Relaxed structures from a DFT study of Au on Si's site at the 90° Shockley partial in Si (Fd-3m)

They can include metastable forms and reference structures, such as a clean host or a free molecule. Learned potentials proposed many of the starting structures, and made any amorphous part.

The defect in the dipole's cell (AuSi575, charge -1), relaxed in r2SCAN:
576
Lattice="18.8602 -18.9094 0.0129 21.0645 18.9094 -0.0214 0 0 15.3992" pbc="T T T"
Si 19.637 -16.152 0.02
Si 21.826 -15.352 0.02
Si 15.073 -12.992 0.016
Si 21.737 -12.995 0.014
Si 17.294 -12.2 0.018
Si 23.922 -12.168 0.012
Si 10.551 -9.859 0.017
Si 17.266 -9.834 0.012
Si 23.901 -9.827 0.008
Si 19.492 -9.051 0.01
Si 19.529 -6.69 0.009
Si 26.132 -6.709 0.001
Si 8.257 -5.882 0.01
Si 15.077 -5.895 0.002
Si 21.758 -5.904 0.002
Si 28.344 -5.948 0.037
Si 15.181 -3.53 0
Si 3.671 -2.759 0.021
Si 17.751 -0.406 0.009
Si 1.076 0.394 0.031
Si 20.266 2.747 0.002
Si 34.016 2.712 0.017
Si 7.339 2.783 0.002
Si 13.747 2.89 0.015
Si 22.516 3.542 -0.001
Si 15.955 3.606 0.005
Si 36.224 3.552 0.008
Si 29.36 5.842 0.024
Si 16.012 5.942 0.009
Si 22.618 5.902 0.002
Si 11.65 6.717 -0.007
Si 18.223 6.712 0.002
Si 24.862 6.681 0.002
Si 31.61 6.651 0
Si 11.644 9.033 0.003
Si 24.889 9.048 0.002
Si 18.24 9.059 0.006
Si 13.837 9.833 0.026
Si 27.125 9.832 0.014
Si 20.448 9.85 -0.001
Si 13.8 12.172 0.048
Si 20.41 12.206 -0.002
Si 27.098 12.207 0.002
Si 16 12.944 -0.009
Si 22.62 12.996 -0.005
Si 22.526 15.354 -0.007
Si 18.088 16.133 -0.009
Si 28.416 -3.6 0.099
Si 3.342 -0.4 0.082
Si 7.629 0.422 0.073
Si 29.33 3.449 0.053
Si 30.618 -2.848 0.195
Si 13.354 0.608 0.261
Si 31.14 -0.597 0.675
Si 11.14 0.61 1.254
Si 33.343 -0.6 1.672
Si 11.725 -3.424 1.804
Si 10.581 2.86 1.762
Si 16.323 -16.145 1.944
Si 18.524 -15.345 1.946
Si 18.424 -12.988 1.939
Si 25.025 -12.965 1.923
Si 13.898 -12.251 1.939
Si 20.631 -12.199 1.937
Si 13.896 -9.858 1.93
Si 20.601 -9.842 1.932
Si 27.188 -9.827 1.909
Si 16.136 -9.06 1.939
Si 29.408 -9.109 1.933
Si 9.431 -9.036 1.943
Si 22.809 -9.045 1.933
Si 29.4 -6.789 1.945
Si 16.174 -6.684 1.939
Si 22.84 -6.694 1.93
Si 9.436 -6.633 1.93
Si 18.422 -5.906 1.933
Si 25.056 -5.914 1.923
Si 11.69 -5.822 1.868
Si 25.155 -3.56 1.916
Si 18.542 -3.542 1.927
Si 33.758 -2.89 1.942
Si 20.801 -2.756 1.906
Si 14.067 -2.703 1.903
Si 21.059 -0.402 1.906
Si 27.616 -0.416 1.877
Si 23.33 0.384 1.853
Si 37.707 0.403 1.92
Si 23.626 2.737 1.912
Si 4.074 2.757 1.935
Si 16.97 2.757 1.935
Si 32.732 3.391 1.933
Si 19.197 3.546 1.929
Si 25.915 3.503 1.912
Si 6.226 3.602 1.906
Si 12.717 3.718 1.926
Si 32.721 5.806 1.921
Si 19.295 5.902 1.928
Si 25.986 5.878 1.92
Si 12.739 6.022 1.939
Si 14.948 6.742 1.936
Si 21.52 6.698 1.926
Si 8.343 6.76 1.864
Si 28.265 9.038 1.939
Si 14.946 9.072 1.946
Si 21.549 9.059 1.927
Si 17.146 9.85 1.932
Si 23.773 9.851 1.923
Si 17.102 12.193 1.929
Si 23.745 12.215 1.924
Si 19.296 12.988 1.925
Si 25.971 13.01 1.927
Si 19.2 15.339 1.917
Si 21.387 16.142 1.918
Si 21.077 18.501 1.93
Si 31.588 -6.009 2.029
Si 4.826 -3.534 1.951
Si 27.364 -2.774 1.972
Si 7.053 -2.708 1.957
Si 14.538 -0.375 2.006
Si 4.475 0.411 2.002
Si 16.756 0.401 1.957
Si 30.383 2.656 2.033
Si 28.248 6.64 1.961
Si 31.592 -3.683 2.119
Si 6.789 -0.343 2.108
Si 29.811 0.349 2.33
Si 11.24 -0.346 3.462
Si 34.252 0.34 3.686
Si 9.47 3.677 3.696
Si 26.092 -9.074 3.84
Si 12.778 -9.028 3.846
Si 26.094 -6.745 3.85
Si 12.796 -6.628 3.824
Si 28.34 -3.736 3.837
Si 21.856 -3.551 3.841
Si 24.079 -2.761 3.834
Si 10.663 -2.651 3.753
Si 24.301 -0.405 3.818
Si 36.563 -0.416 3.79
Si 26.516 0.382 3.765
Si 33.985 2.707 3.831
Si 13.692 2.772 3.829
Si 22.528 3.539 3.839
Si 36.209 3.533 3.838
Si 22.628 5.905 3.845
Si 9.451 6.001 3.766
Si 24.87 6.698 3.838
Si 24.903 9.071 3.843
Si 27.142 12.258 3.847
Si 22.608 12.985 3.849
Si 22.506 15.341 3.846
Si 18.108 16.147 3.847
Si 19.646 -16.147 3.871
Si 21.832 -15.344 3.871
Si 15.065 -13.009 3.859
Si 21.735 -12.994 3.862
Si 17.289 -12.213 3.861
Si 23.927 -12.197 3.857
Si 10.548 -9.866 3.863
Si 23.892 -9.854 3.855
Si 17.265 -9.848 3.858
Si 19.49 -9.061 3.857
Si 19.526 -6.7 3.854
Si 28.31 -6.045 3.862
Si 15.06 -5.869 3.862
Si 21.751 -5.907 3.852
Si 8.321 -5.801 3.864
Si 34.82 -3.61 3.892
Si 15.141 -3.492 3.864
Si 8.31 -3.388 3.854
Si 3.645 -2.768 3.868
Si 17.438 -2.743 3.856
Si 3.331 -0.408 3.873
Si 17.733 -0.393 3.917
Si 1.099 0.403 3.85
Si 13.439 0.417 3.901
Si 20.005 0.394 3.866
Si 20.276 2.747 3.851
Si 26.984 2.711 3.871
Si 7.295 2.887 3.857
Si 15.905 3.555 3.857
Si 29.355 5.83 3.915
Si 15.991 5.909 3.861
Si 31.608 6.64 3.855
Si 18.207 6.69 3.854
Si 11.644 6.765 3.856
Si 18.229 9.041 3.854
Si 11.637 9.084 3.866
Si 13.852 9.817 3.884
Si 20.438 9.839 3.854
Si 27.146 9.867 3.855
Si 13.832 12.14 3.92
Si 20.399 12.196 3.853
Si 16.011 12.956 3.87
Si 30.467 -2.867 4.041
Si 29.322 3.432 3.979
Si 7.704 0.597 4.124
Si 29.905 -0.613 4.532
Si 9.909 0.601 5.122
Si 27.689 -0.604 5.51
Si 10.448 2.843 5.628
Si 11.718 -3.434 5.738
Si 27.295 -2.891 5.699
Si 33.407 -0.428 5.719
Si 37.691 0.394 5.711
Si 8.357 6.743 5.715
Si 21.096 18.509 5.747
Si 16.297 -16.155 5.789
Si 18.505 -15.358 5.793
Si 18.413 -12.999 5.79
Si 25.023 -12.949 5.796
Si 13.941 -12.203 5.783
Si 20.622 -12.21 5.788
Si 20.589 -9.854 5.785
Si 13.917 -9.828 5.77
Si 27.194 -9.833 5.761
Si 22.797 -9.063 5.779
Si 29.399 -9.07 5.798
Si 9.429 -9.042 5.789
Si 16.153 -9.046 5.78
Si 16.187 -6.679 5.776
Si 22.82 -6.716 5.779
Si 29.387 -6.747 5.818
Si 9.435 -6.642 5.786
Si 18.432 -5.905 5.778
Si 25.03 -5.946 5.774
Si 11.684 -5.83 5.763
Si 4.812 -3.552 5.782
Si 25.092 -3.609 5.763
Si 18.542 -3.545 5.774
Si 20.792 -2.753 5.771
Si 33.699 -2.792 5.791
Si 7.024 -2.711 5.771
Si 14.031 -2.698 5.816
Si 21.074 -0.402 5.785
Si 4.316 0.405 5.824
Si 16.6 0.406 5.844
Si 23.313 0.401 5.769
Si 16.96 2.75 5.784
Si 4.078 2.769 5.784
Si 23.604 2.754 5.775
Si 19.195 3.537 5.775
Si 32.857 3.512 5.787
Si 6.236 3.625 5.801
Si 12.662 3.573 5.753
Si 25.87 3.552 5.767
Si 12.705 5.917 5.763
Si 19.295 5.898 5.778
Si 25.967 5.912 5.771
Si 32.784 5.885 5.775
Si 14.913 6.698 5.788
Si 21.523 6.687 5.774
Si 28.226 6.676 5.807
Si 14.927 9.04 5.81
Si 21.55 9.049 5.776
Si 28.256 9.059 5.786
Si 17.135 9.818 5.783
Si 23.775 9.836 5.774
Si 17.103 12.161 5.786
Si 23.742 12.201 5.771
Si 19.29 12.987 5.779
Si 25.965 12.994 5.772
Si 19.198 15.345 5.781
Si 21.389 16.145 5.776
Si 31.59 -6 5.854
Si 31.577 -3.676 5.916
Si 6.525 -0.377 5.884
Si 14.277 -0.338 5.947
Si 30.633 2.688 5.887
Si 31.224 0.378 6.177
Si 9.816 -0.377 7.309
Si 26.775 0.373 7.512
Si 28.374 -3.575 7.624
Si 10.412 -2.683 7.596
Si 24.469 -0.413 7.633
Si 34.506 0.37 7.611
Si 27.022 2.723 7.643
Si 9.465 3.667 7.587
Si 9.441 5.988 7.64
Si 19.638 -16.151 7.72
Si 21.826 -15.351 7.719
Si 15.071 -12.994 7.714
Si 21.738 -12.994 7.713
Si 17.292 -12.202 7.716
Si 23.922 -12.166 7.711
Si 10.551 -9.857 7.716
Si 17.264 -9.836 7.711
Si 23.9 -9.824 7.707
Si 19.489 -9.053 7.71
Si 12.788 -9.048 7.697
Si 26.107 -9.042 7.686
Si 12.82 -6.663 7.674
Si 19.526 -6.692 7.708
Si 26.128 -6.701 7.699
Si 8.258 -5.882 7.71
Si 15.078 -5.895 7.705
Si 21.754 -5.904 7.706
Si 28.334 -5.921 7.734
Si 34.767 -3.63 7.712
Si 8.185 -3.51 7.698
Si 15.182 -3.53 7.704
Si 21.87 -3.545 7.697
Si 3.672 -2.759 7.722
Si 17.46 -2.757 7.705
Si 24.108 -2.761 7.7
Si 17.751 -0.406 7.712
Si 36.715 -0.411 7.669
Si 1.077 0.395 7.733
Si 19.992 0.394 7.694
Si 20.267 2.746 7.705
Si 34.013 2.708 7.716
Si 7.339 2.783 7.701
Si 13.748 2.89 7.717
Si 22.517 3.541 7.705
Si 29.333 3.451 7.739
Si 36.222 3.55 7.705
Si 15.956 3.605 7.706
Si 29.362 5.843 7.717
Si 16.013 5.941 7.712
Si 22.618 5.901 7.704
Si 11.647 6.727 7.68
Si 18.224 6.711 7.704
Si 24.862 6.68 7.708
Si 31.611 6.653 7.698
Si 11.637 9.046 7.692
Si 24.889 9.047 7.705
Si 18.24 9.058 7.71
Si 13.833 9.834 7.735
Si 20.449 9.849 7.701
Si 27.125 9.832 7.715
Si 20.41 12.206 7.702
Si 27.099 12.207 7.702
Si 15.992 12.943 7.701
Si 22.621 12.995 7.698
Si 22.527 15.353 7.698
Si 18.073 16.132 7.705
Si 3.343 -0.4 7.782
Si 7.63 0.422 7.771
Si 13.791 12.172 7.786
Si 30.581 -2.847 7.865
Si 13.355 0.607 7.962
Si 31.126 -0.597 8.362
Si 11.14 0.612 8.953
Si 33.323 -0.605 9.37
Si 11.726 -3.424 9.505
Si 27.427 -2.731 9.511
Si 27.625 -0.395 9.53
Si 10.58 2.862 9.46
Si 16.32 -16.145 9.643
Si 18.521 -15.347 9.645
Si 18.422 -12.989 9.638
Si 25.021 -12.97 9.621
Si 13.9 -12.247 9.638
Si 20.629 -12.201 9.636
Si 13.898 -9.856 9.63
Si 20.601 -9.843 9.63
Si 27.182 -9.835 9.606
Si 16.139 -9.059 9.639
Si 29.398 -9.101 9.619
Si 9.431 -9.037 9.643
Si 22.808 -9.046 9.633
Si 16.177 -6.683 9.64
Si 22.853 -6.691 9.626
Si 9.436 -6.633 9.63
Si 18.426 -5.906 9.636
Si 25.068 -5.906 9.629
Si 11.69 -5.822 9.568
Si 25.221 -3.55 9.608
Si 18.545 -3.542 9.64
Si 20.805 -2.757 9.631
Si 14.067 -2.702 9.607
Si 21.068 -0.404 9.611
Si 23.342 0.382 9.563
Si 37.7 0.403 9.619
Si 23.632 2.734 9.616
Si 4.072 2.754 9.634
Si 16.971 2.756 9.636
Si 32.735 3.402 9.629
Si 19.198 3.545 9.632
Si 25.926 3.485 9.614
Si 6.224 3.599 9.604
Si 12.714 3.726 9.621
Si 32.725 5.813 9.62
Si 19.297 5.901 9.63
Si 25.991 5.865 9.622
Si 12.732 6.032 9.633
Si 14.945 6.742 9.636
Si 21.521 6.697 9.628
Si 8.34 6.756 9.558
Si 28.266 9.033 9.638
Si 21.551 9.058 9.628
Si 23.776 9.848 9.627
Si 17.141 9.851 9.634
Si 17.098 12.195 9.636
Si 23.748 12.212 9.626
Si 19.293 12.989 9.627
Si 25.973 13.009 9.627
Si 19.193 15.34 9.622
Si 21.382 16.141 9.619
Si 21.071 18.499 9.627
Si 29.349 -6.783 9.666
Si 31.534 -5.992 9.747
Si 4.829 -3.535 9.65
Si 33.67 -2.904 9.654
Si 7.055 -2.708 9.656
Si 14.538 -0.375 9.709
Si 4.475 0.409 9.701
Si 16.756 0.401 9.659
Si 30.39 2.674 9.723
Si 28.251 6.634 9.66
Si 14.941 9.071 9.652
Si 6.79 -0.343 9.807
Si 31.457 -3.662 9.856
Si 29.805 0.381 10.013
Si 11.238 -0.344 11.162
Au 28.245 -3.81 11.438
Si 34.24 0.343 11.383
Si 9.468 3.678 11.395
Si 26.05 -9.139 11.538
Si 12.779 -9.027 11.546
Si 26.046 -6.835 11.544
Si 12.797 -6.628 11.524
Si 21.909 -3.554 11.547
Si 24.155 -2.776 11.537
Si 10.662 -2.65 11.453
Si 24.327 -0.42 11.52
Si 36.552 -0.414 11.488
Si 26.55 0.336 11.469
Si 1.094 0.397 11.548
Si 33.982 2.712 11.53
Si 13.688 2.779 11.527
Si 22.532 3.537 11.54
Si 36.207 3.535 11.537
Si 22.63 5.903 11.546
Si 9.448 6.002 11.464
Si 24.877 6.685 11.541
Si 24.908 9.062 11.545
Si 27.143 12.255 11.547
Si 22.61 12.986 11.548
Si 22.508 15.342 11.543
Si 18.078 16.146 11.541
Si 19.636 -16.157 11.57
Si 21.821 -15.36 11.571
Si 15.066 -13.007 11.559
Si 21.719 -13.015 11.562
Si 17.29 -12.212 11.561
Si 23.907 -12.23 11.556
Si 10.549 -9.865 11.563
Si 23.861 -9.899 11.553
Si 17.269 -9.846 11.558
Si 19.495 -9.06 11.557
Si 19.537 -6.699 11.554
Si 28.221 -6.153 11.597
Si 15.061 -5.869 11.562
Si 21.765 -5.908 11.551
Si 8.321 -5.802 11.564
Si 34.78 -3.606 11.587
Si 15.141 -3.492 11.567
Si 8.31 -3.389 11.554
Si 3.647 -2.769 11.565
Si 17.438 -2.743 11.562
Si 3.329 -0.409 11.571
Si 17.736 -0.393 11.619
Si 13.436 0.422 11.6
Si 20.01 0.393 11.567
Si 20.28 2.746 11.552
Si 26.997 2.676 11.574
Si 7.294 2.887 11.556
Si 15.904 3.555 11.556
Si 29.358 5.826 11.616
Si 15.99 5.908 11.56
Si 31.609 6.642 11.554
Si 18.205 6.689 11.552
Si 11.639 6.772 11.552
Si 18.229 9.041 11.552
Si 11.624 9.092 11.56
Si 13.839 9.825 11.581
Si 20.438 9.839 11.553
Si 27.148 9.863 11.555
Si 13.81 12.151 11.617
Si 20.401 12.195 11.551
Si 15.992 12.96 11.569
Si 29.329 3.428 11.681
Si 30.337 -2.753 11.797
Si 7.703 0.598 11.824
Si 29.924 -0.503 12.25
Si 9.908 0.603 12.823
Si 27.739 -0.617 13.242
Si 10.446 2.846 13.328
Si 25.242 -3.627 13.435
Si 11.715 -3.434 13.438
Si 33.41 -0.418 13.424
Si 37.689 0.395 13.407
Si 8.354 6.736 13.417
Si 21.093 18.507 13.445
Si 16.295 -16.154 13.489
Si 18.503 -15.358 13.493
Si 18.412 -12.999 13.49
Si 25.019 -12.956 13.496
Si 13.946 -12.195 13.484
Si 20.621 -12.211 13.488
Si 20.591 -9.854 13.486
Si 13.922 -9.822 13.47
Si 27.19 -9.844 13.459
Si 22.8 -9.066 13.477
Si 29.401 -9.094 13.515
Si 9.429 -9.043 13.489
Si 16.158 -9.043 13.48
Si 29.366 -6.783 13.509
Si 16.192 -6.677 13.475
Si 22.832 -6.716 13.481
Si 9.434 -6.643 13.486
Si 25.047 -5.959 13.466
Si 31.554 -5.982 13.538
Si 18.438 -5.903 13.476
Si 11.684 -5.83 13.462
Si 4.813 -3.552 13.481
Si 18.559 -3.545 13.472
Si 27.501 -2.931 13.508
Si 20.817 -2.756 13.464
Si 33.664 -2.786 13.488
Si 7.024 -2.711 13.47
Si 14.027 -2.696 13.515
Si 21.084 -0.404 13.483
Si 4.314 0.402 13.523
Si 16.599 0.407 13.541
Si 23.325 0.396 13.461
Si 23.609 2.748 13.475
Si 4.075 2.765 13.483
Si 16.958 2.75 13.482
Si 19.194 3.539 13.473
Si 25.883 3.525 13.471
Si 32.867 3.529 13.49
Si 6.233 3.621 13.501
Si 12.66 3.579 13.453
Si 12.7 5.924 13.462
Si 19.294 5.899 13.476
Si 25.975 5.893 13.475
Si 32.791 5.898 13.474
Si 14.91 6.699 13.485
Si 21.523 6.688 13.471
Si 28.229 6.671 13.508
Si 14.924 9.04 13.5
Si 21.55 9.049 13.473
Si 28.257 9.055 13.487
Si 17.133 9.819 13.478
Si 23.776 9.836 13.471
Si 17.103 12.161 13.475
Si 23.743 12.201 13.469
Si 19.29 12.988 13.473
Si 25.966 12.994 13.47
Si 19.197 15.345 13.465
Si 21.388 16.144 13.467
Si 31.518 -3.649 13.592
Si 6.524 -0.378 13.583
Si 14.275 -0.336 13.644
Si 30.646 2.715 13.603
Si 31.25 0.426 13.911
Si 9.814 -0.377 15.009
Si 26.781 0.343 15.229
Si 10.41 -2.683 15.295
Si 24.472 -0.417 15.331
Si 34.519 0.376 15.309
Si 9.465 3.666 15.289
Si 9.441 5.987 15.343
Si 12.788 -9.048 15.397
Si 26.108 -9.048 15.386
Si 12.819 -6.663 15.373
Si 34.787 -3.629 15.383
Si 8.184 -3.51 15.398
Si 21.905 -3.547 15.383
Si 17.459 -2.756 15.395
Si 24.163 -2.771 15.351
Si 36.724 -0.41 15.368
Si 19.991 0.396 15.386
Si 27.023 2.703 15.366
